Relaxed point defects in Cd4Al6O13 (I-43m)

Each is one defect in a periodic cell, named by the atoms that it adds and removes. Nearby atoms may have rearranged, and its site needn't be the most stable one. Unless it was free, the lattice is the bulk crystal's, which may come from another functional.

One interstitial Al atom (Al25Cd16O52, charge +2, atomic moments summing to 0.5 μB), relaxed in r2SCAN:
93
Lattice="-8.6657 -8.6657 0 -8.6657 0 -8.6657 0 -8.6657 -8.6657" pbc="T T T"
Cd -15.918 -16.097 -16.099
Cd -9.906 -10.083 -16.097
Cd -11.706 -14.294 -14.295
Cd -14.296 -11.702 -14.271
O -9.825 -9.845 -13.869
O -7.487 -7.509 -13.871
O -13.001 -12.999 -13
Al -8.674 -10.845 -13.001
Al -10.79 -8.689 -13.025
Al -6.487 -8.659 -13.002
Al -8.643 -6.548 -13.024
O -7.487 -9.846 -12.186
O -9.917 -7.417 -12.216
O -11.857 -9.484 -11.928
O -7.85 -5.48 -11.927
O -9.524 -11.795 -11.797
O -5.539 -7.809 -11.797
Cd -14.296 -14.271 -11.702
Cd -11.729 -11.704 -11.703
Al -12.991 -8.67 -10.86
Al -8.666 -4.346 -10.862
Al -8.676 -12.999 -10.845
Al -4.334 -8.655 -10.844
Cd -9.907 -16.092 -10.084
Cd -16.008 -9.991 -9.993
Cd -7.347 -9.986 -9.987
Cd -9.946 -7.389 -9.954
O -13.786 -9.897 -9.899
O -12.138 -7.499 -9.884
O -9.835 -5.197 -9.882
O -7.44 -3.548 -9.901
O -9.827 -13.866 -9.845
O -7.486 -12.185 -9.847
O -5.147 -9.847 -9.848
O -3.468 -7.504 -9.845
O -11.858 -11.926 -9.485
O -5.41 -5.476 -9.485
Al -10.792 -13.023 -8.687
Al -6.488 -13 -8.659
Al -12.991 -10.858 -8.672
Al -4.334 -10.844 -8.657
O -8.646 -8.689 -8.692
Al -12.957 -6.518 -8.686
Al -4.313 -6.542 -8.686
Al -10.816 -4.377 -8.685
Al -6.478 -4.343 -8.673
O -0.755 -7.915 -7.917
O -5.538 -11.795 -7.81
O -11.781 -5.554 -7.834
O -5.482 -3.188 -7.808
O -2.901 -5.768 -7.735
O -7.487 -13.869 -7.509
O -12.138 -9.88 -7.503
O -3.467 -9.844 -7.505
O -13.793 -7.529 -7.53
O -7.458 -5.197 -7.505
O -9.806 -3.542 -7.528
O -9.912 -12.21 -7.423
Cd -9.946 -9.952 -7.392
Cd -7.384 -7.388 -7.39
O -5.129 -7.428 -7.43
Al -1.753 -6.922 -6.928
Al -8.645 -13.021 -6.549
Al -12.957 -8.685 -6.519
Al -4.314 -8.686 -6.545
Al -8.649 -4.377 -6.517
O -2.9 -7.735 -5.77
O -0.932 -5.771 -5.773
O -11.782 -7.832 -5.554
O -9.503 -5.551 -5.552
Cd -5.709 -2.96 -5.634
O -7.85 -11.925 -5.482
O -5.41 -9.483 -5.477
O -7.862 -3.181 -5.514
O -5.487 -0.807 -5.514
Cd -3.242 -5.375 -5.326
O -9.834 -9.879 -5.199
O -7.456 -7.501 -5.198
Al -10.817 -8.684 -4.379
Al -8.65 -6.517 -4.378
Al -8.666 -10.86 -4.348
Al -6.479 -8.671 -4.345
O -4.473 -4.193 -4.19
O -7.439 -9.9 -3.551
O -9.806 -7.528 -3.543
O -5.481 -7.805 -3.191
O -7.865 -5.512 -3.181
O -0.869 -3.197 -3.199
O -3.155 -0.8 -3.18
Cd -5.715 -5.631 -2.956
Cd -3.042 -2.949 -2.95
O -5.487 -5.513 -0.805
O -3.153 -3.178 -0.802

O in place of one Cd atom (Al24Cd15O53, charge +2), loosely relaxed in r2SCAN:
92
Lattice="-8.6657 -8.6657 0 -8.6657 0 -8.6657 0 -8.6657 -8.6657" pbc="T T T"
O -16.474 -16.499 -16.397
Cd -10.284 -10.28 -15.768
O -15.764 -15.779 -15.746
Cd -11.726 -14.298 -14.291
Cd -14.3 -11.727 -14.293
O -9.805 -9.803 -13.796
O -7.447 -7.451 -13.801
O -12.993 -12.992 -12.986
Al -8.638 -10.831 -12.994
Al -6.463 -8.688 -13.001
Al -10.833 -8.636 -12.994
Al -8.686 -6.465 -13.005
O -7.481 -9.827 -12.166
O -9.828 -7.479 -12.168
O -9.496 -11.801 -11.83
O -11.802 -9.493 -11.826
O -5.496 -7.831 -11.832
O -7.83 -5.499 -11.834
Cd -14.301 -14.301 -11.725
Cd -11.7 -11.697 -11.698
Al -8.654 -12.98 -10.862
Al -12.983 -8.651 -10.86
Al -4.377 -8.727 -10.839
Al -8.726 -4.38 -10.841
Cd -10.282 -15.763 -10.284
Cd -15.766 -10.28 -10.285
Cd -7.424 -9.966 -9.967
Cd -9.968 -7.425 -9.968
O -9.86 -13.765 -9.867
O -13.77 -9.854 -9.863
O -5.229 -9.919 -9.898
O -9.913 -5.231 -9.892
O -7.493 -12.167 -9.848
O -3.587 -7.571 -9.781
O -12.169 -7.49 -9.845
O -7.569 -3.587 -9.786
O -11.809 -11.806 -9.498
O -5.514 -5.513 -9.523
Al -10.846 -12.983 -8.653
Al -6.492 -13.023 -8.708
Al -4.394 -10.874 -8.705
Al -12.986 -10.843 -8.652
O -8.687 -8.687 -8.686
Al -13.024 -6.487 -8.705
Al -10.871 -4.394 -8.704
Al -4.378 -6.499 -8.639
Al -6.501 -4.377 -8.641
O -3.152 -5.529 -7.856
O -5.531 -3.151 -7.855
O -5.523 -11.873 -7.825
O -11.873 -5.521 -7.823
O -7.557 -13.852 -7.563
O -13.851 -7.549 -7.551
O -9.834 -12.167 -7.495
O -12.167 -9.831 -7.494
O -3.61 -9.822 -7.542
O -7.454 -5.214 -7.45
O -9.822 -3.605 -7.54
Cd -9.968 -9.967 -7.423
O -5.216 -7.451 -7.447
Cd -7.414 -7.411 -7.417
Al -8.696 -13.023 -6.492
Al -13.02 -8.696 -6.486
Al -4.383 -8.646 -6.496
Al -8.646 -4.381 -6.496
Cd -3.076 -5.64 -5.644
Cd -5.641 -3.079 -5.643
O -7.831 -11.869 -5.512
O -5.522 -9.529 -5.515
O -3.154 -7.852 -5.537
O -11.866 -7.831 -5.508
O -9.528 -5.522 -5.516
O -0.874 -5.518 -5.516
O -7.852 -3.153 -5.536
O -5.514 -0.876 -5.511
O -9.919 -9.919 -5.228
O -7.464 -7.464 -5.22
Al -8.726 -10.874 -4.388
Al -10.87 -8.725 -4.385
Al -6.511 -8.652 -4.381
Al -8.651 -6.51 -4.381
O -4.349 -4.35 -4.346
O -7.565 -9.817 -3.603
O -9.813 -7.564 -3.601
O -5.54 -7.861 -3.16
O -7.861 -5.537 -3.161
Cd -5.65 -5.649 -3.09
O -0.847 -3.157 -3.146
O -3.15 -0.845 -3.141
Cd -3.064 -3.063 -3.047
O -5.511 -5.51 -0.893
O -3.154 -3.155 -0.829

O in place of one Cd atom (Al24Cd15O53, charge -2), loosely relaxed in r2SCAN:
92
Lattice="-8.6657 -8.6657 0 -8.6657 0 -8.6657 0 -8.6657 -8.6657" pbc="T T T"
Cd -9.972 -9.934 -15.941
Cd -11.733 -14.314 -14.316
Cd -14.315 -11.729 -14.31
O -9.865 -9.865 -13.756
O -7.471 -7.485 -13.758
O -12.98 -12.98 -12.982
Al -8.629 -10.808 -12.971
Al -10.825 -8.644 -12.966
Al -6.478 -8.635 -13.009
Al -8.639 -6.501 -13.022
O -7.426 -9.857 -12.143
O -9.865 -7.441 -12.146
O -9.472 -11.782 -11.79
O -11.813 -9.485 -11.788
O -5.482 -7.825 -11.797
O -7.829 -5.509 -11.808
Cd -14.313 -14.307 -11.727
Cd -11.675 -11.696 -11.691
Al -8.63 -12.964 -10.815
Al -4.307 -8.661 -10.825
Al -12.975 -8.621 -10.807
Al -8.634 -4.322 -10.829
Cd -15.909 -9.998 -9.994
Cd -7.339 -9.948 -9.95
Cd -9.941 -7.333 -9.953
Cd -9.974 -15.927 -9.938
O -9.877 -13.738 -9.879
O -7.424 -12.14 -9.864
O -12.135 -7.426 -9.856
O -7.405 -3.541 -9.876
O -13.785 -9.81 -9.814
O -5.144 -9.83 -9.829
O -3.502 -7.467 -9.841
O -9.8 -5.14 -9.817
O -11.816 -11.78 -9.483
O -5.503 -5.523 -9.493
Al -4.306 -10.825 -8.659
O -8.648 -8.649 -8.65
Al -4.32 -6.492 -8.659
Al -10.789 -4.288 -8.651
Al -6.469 -4.338 -8.653
Al -10.829 -12.96 -8.646
Al -6.48 -13.01 -8.64
Al -12.978 -10.8 -8.62
Al -12.981 -6.468 -8.625
O -0.267 -8.35 -8.384
O -5.481 -11.801 -7.827
O -11.758 -5.473 -7.829
O -3.152 -5.489 -7.828
O -5.497 -3.145 -7.815
O -7.479 -13.754 -7.491
O -3.502 -9.839 -7.467
O -5.157 -7.462 -7.462
O -7.46 -5.155 -7.457
O -9.869 -12.142 -7.44
O -12.135 -9.853 -7.425
O -13.7 -7.425 -7.424
Cd -7.361 -7.358 -7.358
O -9.817 -3.477 -7.449
Cd -9.941 -9.949 -7.332
Al -8.643 -13.019 -6.502
Al -4.321 -8.658 -6.492
Al -12.979 -8.623 -6.465
Al -8.649 -4.318 -6.472
Cd -3.006 -5.616 -5.619
Cd -5.598 -2.999 -5.601
O -7.831 -11.806 -5.511
O -5.503 -9.495 -5.523
O -11.757 -7.827 -5.469
O -3.154 -7.826 -5.49
O -9.492 -5.499 -5.494
O -7.805 -3.145 -5.483
O -0.858 -5.439 -5.44
O -5.411 -0.851 -5.425
O -7.462 -7.461 -5.155
O -9.8 -9.817 -5.139
Al -8.634 -10.829 -4.32
Al -10.79 -8.654 -4.286
Al -6.47 -8.655 -4.338
Al -8.649 -6.477 -4.315
O -4.31 -4.321 -4.323
O -7.406 -9.875 -3.536
O -9.812 -7.458 -3.47
O -5.492 -7.814 -3.152
O -7.807 -5.483 -3.146
O -0.806 -3.133 -3.132
O -3.125 -0.836 -3.133
Cd -5.6 -5.6 -3.002
Cd -3.002 -3.028 -3.025
O -5.413 -5.428 -0.853
O -3.123 -3.133 -0.833
O -0.554 -0.825 -0.769

O in place of one Cd atom (Al24Cd15O53, charge +1, atomic moments summing to 0.9 μB), loosely relaxed in r2SCAN:
92
Lattice="-8.6657 -8.6657 0 -8.6657 0 -8.6657 0 -8.6657 -8.6657" pbc="T T T"
O -8.306 -8.259 -16.285
Cd -10.156 -10.157 -15.8
O -16.163 -16.219 -15.669
Cd -11.759 -14.317 -14.343
Cd -14.322 -11.762 -14.345
O -7.665 -7.666 -13.865
O -9.884 -9.887 -13.731
O -12.988 -12.986 -13.005
Al -8.657 -10.867 -12.961
Al -10.862 -8.656 -12.963
Al -6.486 -8.743 -13.038
Al -8.741 -6.482 -13.044
O -7.475 -9.871 -12.155
O -9.864 -7.474 -12.16
O -5.541 -7.821 -11.901
O -7.82 -5.532 -11.908
O -9.497 -11.836 -11.785
O -11.828 -9.497 -11.786
Cd -14.283 -14.282 -11.743
Cd -11.699 -11.698 -11.713
Al -4.39 -8.685 -10.897
Al -8.688 -4.387 -10.901
Al -8.622 -12.992 -10.816
Al -12.988 -8.622 -10.822
Cd -10.232 -15.775 -10.236
Cd -15.773 -10.229 -10.236
Cd -7.397 -9.985 -9.941
O -5.202 -9.859 -9.907
O -3.597 -7.501 -9.872
O -12.161 -7.442 -9.857
Cd -9.979 -7.399 -9.947
O -9.857 -5.203 -9.908
O -7.505 -3.594 -9.875
O -9.812 -13.783 -9.803
O -7.443 -12.167 -9.847
O -13.775 -9.818 -9.814
O -11.831 -11.834 -9.508
O -5.544 -5.542 -9.534
Al -4.336 -10.824 -8.735
O -8.677 -8.678 -8.689
Al -13.012 -6.476 -8.655
Al -4.382 -6.505 -8.662
Al -6.509 -4.379 -8.665
Al -10.825 -4.34 -8.736
Al -10.843 -12.98 -8.637
Al -6.472 -13.015 -8.646
Al -12.979 -10.845 -8.639
O -5.474 -11.797 -7.857
O -11.798 -5.479 -7.857
O -3.167 -5.536 -7.865
O -5.542 -3.161 -7.87
O -3.524 -9.777 -7.575
O -9.782 -3.526 -7.573
O -9.863 -12.156 -7.466
O -12.155 -9.873 -7.46
O -5.202 -7.475 -7.471
O -13.775 -7.441 -7.454
O -7.477 -5.202 -7.475
O -7.418 -13.775 -7.428
Cd -9.962 -9.964 -7.41
Cd -7.406 -7.405 -7.413
Al -8.652 -13.005 -6.517
Al -13.009 -8.659 -6.519
Al -4.359 -8.659 -6.508
Al -8.66 -4.359 -6.51
Cd -3.073 -5.636 -5.652
Cd -5.638 -3.073 -5.657
O -7.839 -11.819 -5.507
O -5.503 -9.531 -5.519
O -3.147 -7.857 -5.529
O -11.833 -7.834 -5.507
O -9.53 -5.503 -5.522
O -0.884 -5.49 -5.534
O -7.857 -3.149 -5.53
O -5.494 -0.884 -5.531
O -9.884 -9.877 -5.215
O -7.458 -7.457 -5.216
Al -8.707 -10.839 -4.376
Al -10.848 -8.7 -4.378
Al -6.489 -8.644 -4.381
Al -8.645 -6.488 -4.381
O -4.347 -4.343 -4.36
O -7.549 -9.789 -3.571
O -9.8 -7.539 -3.577
O -5.529 -7.846 -3.157
O -7.847 -5.533 -3.153
O -0.834 -3.145 -3.158
O -3.147 -0.828 -3.155
Cd -3.053 -3.048 -3.082
Cd -5.627 -5.625 -3.033
O -5.455 -5.456 -0.874
O -3.105 -3.106 -0.873

O in place of one Al atom (Al23Cd16O53, charge +1), loosely relaxed in r2SCAN:
92
Lattice="-8.6657 -8.6657 0 -8.6657 0 -8.6657 0 -8.6657 -8.6657" pbc="T T T"
O -8.707 -8.702 -17.305
Cd -15.993 -16.17 -16.09
Cd -10.062 -9.976 -16.02
Cd -11.706 -14.296 -14.288
Cd -14.295 -11.675 -14.033
O -7.424 -7.507 -13.892
O -9.865 -9.912 -13.826
Al -8.617 -6.503 -13.101
Al -8.654 -10.857 -12.979
Al -10.835 -8.684 -13.046
Al -6.474 -8.687 -13
O -12.974 -13.008 -12.942
O -9.884 -7.413 -12.291
O -7.521 -9.806 -12.16
O -7.825 -5.51 -11.898
O -9.463 -11.832 -11.756
O -11.797 -9.479 -11.819
O -5.511 -7.858 -11.791
Cd -14.285 -14.326 -11.674
Cd -11.661 -11.684 -11.684
Al -8.667 -4.352 -10.879
Al -4.333 -8.698 -10.801
Al -12.996 -8.65 -10.84
Al -8.641 -13.012 -10.736
Cd -9.967 -7.365 -10.058
Cd -9.972 -16.056 -9.953
Cd -7.416 -9.801 -9.971
Cd -16.044 -9.989 -9.933
O -5.21 -9.905 -9.862
O -13.842 -9.832 -9.864
O -9.844 -5.178 -9.879
O -7.472 -3.523 -9.908
O -12.149 -7.503 -9.817
O -3.502 -7.541 -9.783
O -9.796 -13.87 -9.74
O -7.659 -11.934 -9.744
O -11.833 -11.835 -9.503
O -5.525 -5.542 -9.488
Al -4.419 -10.957 -8.741
Al -13.008 -10.824 -8.682
O -8.706 -8.574 -8.669
Al -10.847 -4.366 -8.697
Al -6.51 -4.334 -8.688
Al -10.848 -12.997 -8.641
Al -13.013 -6.534 -8.636
Al -4.349 -6.52 -8.636
O -6.499 -12.931 -8.446
O -5.549 -3.126 -7.865
O -11.873 -5.488 -7.823
O -3.188 -5.5 -7.807
O -5.642 -11.948 -7.723
O -7.246 -13.661 -7.478
O -9.852 -12.103 -7.5
O -12.168 -9.851 -7.492
O -5.205 -7.549 -7.505
O -7.498 -5.145 -7.495
O -9.858 -3.495 -7.539
O -3.66 -10.072 -7.441
Cd -9.976 -9.884 -7.391
O -13.834 -7.501 -7.428
Cd -7.403 -7.329 -7.351
Al -8.645 -12.854 -6.531
Al -12.986 -8.696 -6.466
Al -4.391 -8.747 -6.53
Al -8.68 -4.306 -6.515
O -0.683 -5.564 -5.733
Cd -5.617 -3.094 -5.668
O -3.118 -7.925 -5.644
Cd -2.961 -5.708 -5.631
O -7.812 -11.739 -5.508
O -5.573 -9.514 -5.493
O -11.825 -7.825 -5.491
O -9.514 -5.463 -5.497
O -7.822 -3.152 -5.514
O -5.477 -0.892 -5.476
O -9.855 -9.811 -5.174
O -7.501 -7.437 -5.151
O -4.284 -4.379 -4.392
Al -8.684 -10.781 -4.318
Al -10.829 -8.64 -4.308
Al -6.526 -8.623 -4.316
Al -8.671 -6.439 -4.307
O -7.513 -9.8 -3.465
O -9.858 -7.437 -3.483
O -5.465 -7.803 -3.199
O -0.848 -3.174 -3.199
Cd -5.606 -5.594 -3.067
O -7.814 -5.474 -3.116
Cd -3.048 -3.043 -3.099
O -3.121 -0.837 -3.113
O -5.609 -5.767 -0.913
O -3.263 -3.28 -0.895

O in place of one Al atom (Al23Cd16O53, charge -1), loosely relaxed in r2SCAN:
92
Lattice="-8.6657 -8.6657 0 -8.6657 0 -8.6657 0 -8.6657 -8.6657" pbc="T T T"
Cd -15.998 -16.035 -16.077
Cd -9.957 -9.94 -16.044
Cd -14.365 -11.736 -14.278
Cd -11.604 -14.236 -14.22
O -9.85 -9.816 -13.843
O -7.434 -7.503 -13.844
O -13.008 -12.975 -13.017
Al -8.651 -10.789 -12.994
Al -10.875 -8.665 -13.005
Al -6.44 -8.669 -13.001
Al -8.645 -6.545 -13.01
O -7.442 -9.829 -12.161
O -9.85 -7.514 -12.165
O -9.534 -11.792 -11.895
O -7.758 -5.569 -11.853
O -11.884 -9.463 -11.802
O -5.424 -7.866 -11.819
Cd -14.23 -14.33 -11.719
Cd -11.694 -11.709 -11.656
Al -4.224 -8.745 -10.887
Al -8.588 -4.363 -10.904
Al -13.039 -8.603 -10.798
Al -8.861 -12.787 -10.576
O -10.28 -13.705 -10.058
Cd -16.124 -9.981 -10.077
O -5.092 -9.997 -9.967
Cd -9.948 -7.385 -9.963
Cd -7.331 -9.937 -9.927
O -12.206 -7.358 -9.878
O -9.743 -5.183 -9.877
O -7.431 -3.517 -9.898
O -13.931 -9.691 -9.763
O -3.453 -7.611 -9.805
Cd -9.847 -15.819 -9.736
O -11.987 -11.736 -9.487
O -5.545 -5.559 -9.521
O -8.425 -11.633 -9.34
Al -4.213 -10.913 -8.782
Al -11.085 -12.998 -8.664
Al -4.412 -6.628 -8.717
Al -10.672 -4.336 -8.669
Al -6.471 -4.329 -8.67
O -8.666 -0.098 -8.705
O -6.038 -13.074 -8.568
Al -13.074 -10.699 -8.618
O -8.662 -8.556 -8.627
Al -12.865 -6.436 -8.553
O -8.398 -14.327 -8.001
O -5.202 -12.09 -7.834
O -3.324 -5.596 -7.845
O -11.606 -5.529 -7.782
O -5.547 -3.098 -7.815
Cd -9.838 -10.182 -7.612
O -5.274 -7.639 -7.578
O -3.55 -9.971 -7.47
O -12.113 -9.719 -7.529
O -9.751 -3.478 -7.462
O -13.756 -7.353 -7.378
O -7.436 -5.139 -7.444
O -10.283 -12.292 -7.268
Cd -7.463 -7.338 -7.251
Al -8.855 -13.197 -6.75
Al -4.377 -8.725 -6.543
Al -12.888 -8.592 -6.443
Al -8.592 -4.295 -6.436
O -7.874 -11.982 -5.815
Cd -3.025 -5.621 -5.674
Cd -5.566 -3.011 -5.616
O -5.577 -9.52 -5.548
O -3.213 -7.868 -5.546
O -0.86 -5.55 -5.452
O -7.76 -3.092 -5.488
O -5.415 -0.81 -5.506
O -11.707 -7.771 -5.44
O -9.415 -5.432 -5.382
O -9.711 -9.806 -5.294
O -7.415 -7.313 -5.018
Al -8.618 -10.954 -4.551
Al -10.654 -8.661 -4.335
Al -6.516 -8.658 -4.333
O -4.342 -4.359 -4.305
Al -8.619 -6.361 -4.118
O -7.417 -10.003 -3.647
O -9.715 -7.51 -3.379
O -0.748 -3.228 -3.293
O -3.034 -0.888 -3.224
O -5.579 -7.799 -3.114
Cd -2.937 -3.088 -3.115
Cd -5.705 -5.582 -3.035
O -7.875 -5.336 -2.849
O -2.959 -3.159 -0.891
O -5.212 -5.235 -0.789

O in place of one Al atom (Al23Cd16O53, charge -3), loosely relaxed in r2SCAN:
92
Lattice="-8.6657 -8.6657 0 -8.6657 0 -8.6657 0 -8.6657 -8.6657" pbc="T T T"
Cd -15.909 -16.278 -16.095
O -13.294 -12.37 -16.002
Cd -9.995 -10.016 -15.953
Cd -11.8 -14.014 -14.509
Cd -14.33 -11.705 -14.284
O -7.4 -7.494 -13.847
O -9.774 -9.92 -13.675
Al -8.57 -6.378 -13.168
Al -10.785 -8.634 -12.996
O -12.919 -12.946 -12.876
Al -6.434 -8.643 -12.938
Al -8.55 -10.876 -12.806
O -9.796 -7.345 -12.292
O -7.332 -9.861 -12.057
O -7.648 -5.423 -12.01
O -11.803 -9.45 -11.804
Cd -14.117 -14.357 -11.69
O -5.47 -7.922 -11.662
Cd -11.469 -11.745 -11.634
O -9.249 -11.72 -11.445
Al -8.535 -4.306 -11.007
Al -13.043 -8.608 -10.867
Al -4.325 -8.876 -10.685
Al -8.668 -13.111 -10.312
Cd -16.197 -9.955 -10.109
O -10.343 -13.698 -9.995
Cd -9.984 -7.344 -10.015
O -9.631 -5.162 -9.96
O -12.17 -7.475 -9.886
O -7.425 -3.488 -9.927
Cd -9.933 -15.93 -9.798
Cd -7.374 -10.235 -9.794
O -14.007 -9.663 -9.839
O -5.11 -10.173 -9.715
O -3.521 -7.641 -9.717
O -12.097 -11.699 -9.517
O -5.589 -5.565 -9.485
O -7.968 -14.625 -9.34
O -8.169 -12.052 -8.89
Al -12.844 -6.206 -8.811
Al -11.199 -12.937 -8.676
Al -13.179 -10.648 -8.665
O -8.702 -8.645 -8.684
Al -10.535 -4.347 -8.695
Al -6.521 -4.315 -8.662
Al -4.445 -6.601 -8.648
O -8.697 -0.171 -8.623
Al -4.16 -11.154 -8.508
O -11.362 -5.71 -7.964
O -8.378 -14.464 -7.877
O -3.392 -5.515 -7.8
O -5.64 -3.036 -7.827
O -12.26 -9.653 -7.55
Cd -10.053 -9.963 -7.482
O -3.494 -9.858 -7.455
O -5.288 -7.588 -7.488
O -13.743 -7.155 -7.547
O -10.328 -12.152 -7.37
O -7.437 -5.162 -7.416
O -9.651 -3.512 -7.43
Cd -7.484 -7.379 -7.325
Al -8.685 -12.819 -7.13
Al -4.335 -8.68 -6.496
Al -12.981 -8.415 -6.541
Al -8.562 -4.33 -6.352
O -7.896 -11.687 -5.949
Cd -2.816 -5.52 -5.664
O -0.634 -5.355 -5.705
O -3.096 -7.835 -5.563
Cd -5.5 -2.931 -5.616
O -5.506 -0.68 -5.601
O -5.541 -9.474 -5.507
O -11.858 -7.672 -5.424
O -9.542 -5.397 -5.369
O -7.713 -3.174 -5.35
O -9.91 -9.757 -5.249
O -7.569 -7.396 -5.102
Al -8.721 -10.872 -4.591
Al -6.564 -8.636 -4.367
O -4.26 -4.299 -4.424
Al -10.881 -8.625 -4.292
Al -8.731 -6.408 -4.185
O -7.525 -9.933 -3.663
O -9.844 -7.515 -3.386
O -0.798 -3.218 -3.356
O -5.57 -7.798 -3.2
O -3.188 -0.92 -3.161
Cd -5.694 -5.554 -2.981
O -7.891 -5.368 -3.037
Cd -3.063 -3.202 -2.895
O -4.708 -4.958 -1.233
O -2.72 -2.992 -0.748

O in place of one Al atom (Al23Cd16O53, charge +2, atomic moments summing to 0.8 μB), loosely relaxed in r2SCAN:
92
Lattice="-8.6657 -8.6657 0 -8.6657 0 -8.6657 0 -8.6657 -8.6657" pbc="T T T"
O -8.721 -8.735 -17.311
Cd -16.01 -16.322 -16.042
Cd -10.076 -9.983 -16.004
Cd -11.71 -14.29 -14.255
Cd -14.301 -11.641 -13.877
O -7.417 -7.5 -13.88
O -9.86 -9.911 -13.814
Al -8.614 -6.501 -13.093
Al -8.644 -10.852 -12.974
Al -10.836 -8.682 -13.047
Al -6.465 -8.682 -12.998
O -12.969 -13.017 -12.905
O -9.893 -7.404 -12.3
O -7.508 -9.804 -12.161
O -7.826 -5.52 -11.883
O -9.463 -11.826 -11.756
O -11.806 -9.465 -11.819
O -5.518 -7.862 -11.774
Cd -11.667 -11.663 -11.668
Cd -14.29 -14.326 -11.644
Al -8.67 -4.362 -10.867
Al -8.681 -13.058 -10.795
Al -4.326 -8.697 -10.799
Al -13.011 -8.643 -10.846
Cd -9.975 -7.359 -10.074
Cd -9.968 -16.081 -9.956
Cd -7.393 -9.663 -9.99
O -7.668 -11.868 -9.915
Cd -16.045 -10.017 -9.924
O -5.214 -9.898 -9.851
O -13.842 -9.832 -9.872
O -9.849 -5.181 -9.862
O -7.464 -3.539 -9.909
O -3.492 -7.557 -9.767
O -12.166 -7.483 -9.835
O -9.787 -13.884 -9.746
O -11.816 -11.833 -9.495
O -5.517 -5.551 -9.47
Al -4.388 -10.925 -8.747
Al -13.001 -10.822 -8.693
O -8.72 -8.554 -8.662
Al -10.842 -4.361 -8.68
Al -6.503 -4.339 -8.682
Al -10.833 -13.003 -8.643
Al -12.974 -6.544 -8.617
Al -4.337 -6.527 -8.625
O -6.459 -12.882 -8.335
O -5.547 -3.115 -7.878
O -11.887 -5.469 -7.8
O -3.17 -5.504 -7.806
O -5.662 -11.972 -7.698
O -7.194 -13.613 -7.475
O -9.797 -12.109 -7.529
O -12.167 -9.83 -7.512
O -5.205 -7.558 -7.501
O -13.855 -7.489 -7.451
O -7.486 -5.136 -7.477
O -9.853 -3.49 -7.528
O -3.677 -10.093 -7.409
Cd -9.976 -9.886 -7.394
Cd -7.401 -7.311 -7.357
Al -8.649 -12.845 -6.489
Al -4.401 -8.752 -6.517
Al -12.993 -8.686 -6.484
Al -8.677 -4.303 -6.506
O -3.117 -7.934 -5.65
O -0.672 -5.569 -5.733
Cd -5.611 -3.074 -5.693
Cd -2.948 -5.72 -5.638
O -7.801 -11.733 -5.487
O -5.581 -9.511 -5.473
O -11.834 -7.824 -5.504
O -9.524 -5.464 -5.499
O -7.813 -3.161 -5.493
O -5.499 -0.871 -5.508
O -9.868 -9.828 -5.177
O -7.509 -7.447 -5.158
O -4.265 -4.354 -4.432
Al -8.698 -10.782 -4.302
Al -10.852 -8.657 -4.319
Al -6.547 -8.627 -4.306
Al -8.702 -6.473 -4.329
O -7.515 -9.814 -3.456
O -9.886 -7.453 -3.491
Cd -5.653 -5.596 -3.271
O -5.502 -7.793 -3.181
O -0.853 -3.19 -3.194
O -7.833 -5.522 -3.132
Cd -3.048 -3.062 -3.093
O -3.142 -0.855 -3.123
O -5.495 -5.755 -1.047
O -3.264 -3.28 -0.882

O in place of one Al atom (Al23Cd16O53, charge -2, atomic moments summing to 0.9 μB), loosely relaxed in r2SCAN:
92
Lattice="-8.6657 -8.6657 0 -8.6657 0 -8.6657 0 -8.6657 -8.6657" pbc="T T T"
Cd -15.94 -16.345 -16.025
O -13.347 -12.305 -16.004
Cd -9.991 -10.006 -15.933
Cd -11.815 -14.045 -14.501
Cd -14.328 -11.692 -14.256
O -7.41 -7.56 -13.832
O -9.788 -9.923 -13.678
Al -8.557 -6.396 -13.2
Al -10.784 -8.615 -13.017
O -12.931 -12.963 -12.874
Al -6.446 -8.709 -12.928
Al -8.585 -10.906 -12.801
O -9.814 -7.312 -12.321
O -7.365 -9.906 -12.038
O -7.674 -5.414 -12.038
O -11.784 -9.425 -11.81
Cd -14.153 -14.373 -11.701
Cd -11.532 -11.682 -11.685
O -5.51 -7.934 -11.67
O -9.319 -11.78 -11.469
Al -8.565 -4.312 -11.017
Al -13.036 -8.606 -10.876
Al -4.356 -8.851 -10.69
Al -8.601 -13.032 -10.288
Cd -16.131 -9.948 -10.102
Cd -10.005 -7.339 -10.033
O -9.67 -5.16 -9.969
O -13.934 -9.741 -9.881
O -12.199 -7.425 -9.92
O -7.468 -3.476 -9.935
Cd -10.03 -16.049 -9.838
Cd -7.373 -10.126 -9.768
O -10.071 -13.86 -9.718
O -5.137 -10.135 -9.72
O -3.574 -7.596 -9.74
O -12.004 -11.789 -9.527
O -5.632 -5.563 -9.5
O -7.426 -14.331 -9.215
O -8.264 -11.904 -8.875
Al -12.947 -6.288 -8.761
Al -13.113 -10.723 -8.694
O -8.733 -8.604 -8.677
Al -10.609 -4.362 -8.718
Al -6.556 -4.312 -8.683
O -8.703 -0.113 -8.652
Al -11.125 -12.994 -8.619
Al -4.494 -6.581 -8.644
Al -4.201 -11.114 -8.512
O -11.471 -5.696 -7.979
O -5.625 -3.059 -7.865
O -7.712 -14.223 -7.825
O -3.422 -5.521 -7.791
O -12.233 -9.718 -7.557
Cd -10.022 -10.002 -7.491
O -3.474 -9.812 -7.511
O -5.321 -7.587 -7.492
O -13.779 -7.288 -7.532
O -9.722 -3.507 -7.463
O -7.477 -5.142 -7.432
O -10.319 -12.197 -7.279
Cd -7.514 -7.356 -7.306
Al -8.628 -12.768 -7.107
Al -4.339 -8.668 -6.517
Al -12.975 -8.505 -6.527
Al -8.616 -4.318 -6.383
O -7.885 -11.656 -5.913
O -0.556 -5.459 -5.852
Cd -2.765 -5.52 -5.679
Cd -5.535 -2.998 -5.656
O -3.093 -7.825 -5.588
O -5.488 -0.759 -5.563
O -5.53 -9.459 -5.504
O -11.873 -7.686 -5.44
O -9.559 -5.388 -5.367
O -7.752 -3.177 -5.373
O -9.912 -9.74 -5.245
O -7.559 -7.354 -5.08
Al -8.717 -10.839 -4.578
Al -6.565 -8.621 -4.372
O -4.25 -4.322 -4.419
Al -10.877 -8.598 -4.305
Al -8.728 -6.368 -4.165
O -7.534 -9.9 -3.648
O -9.857 -7.478 -3.391
O -0.808 -3.222 -3.386
O -5.578 -7.805 -3.187
Cd -5.663 -5.579 -3.085
O -3.168 -0.864 -3.135
O -7.886 -5.375 -2.974
Cd -3.023 -3.098 -3.007
O -5.119 -5.112 -1.089
O -2.875 -3.099 -0.827
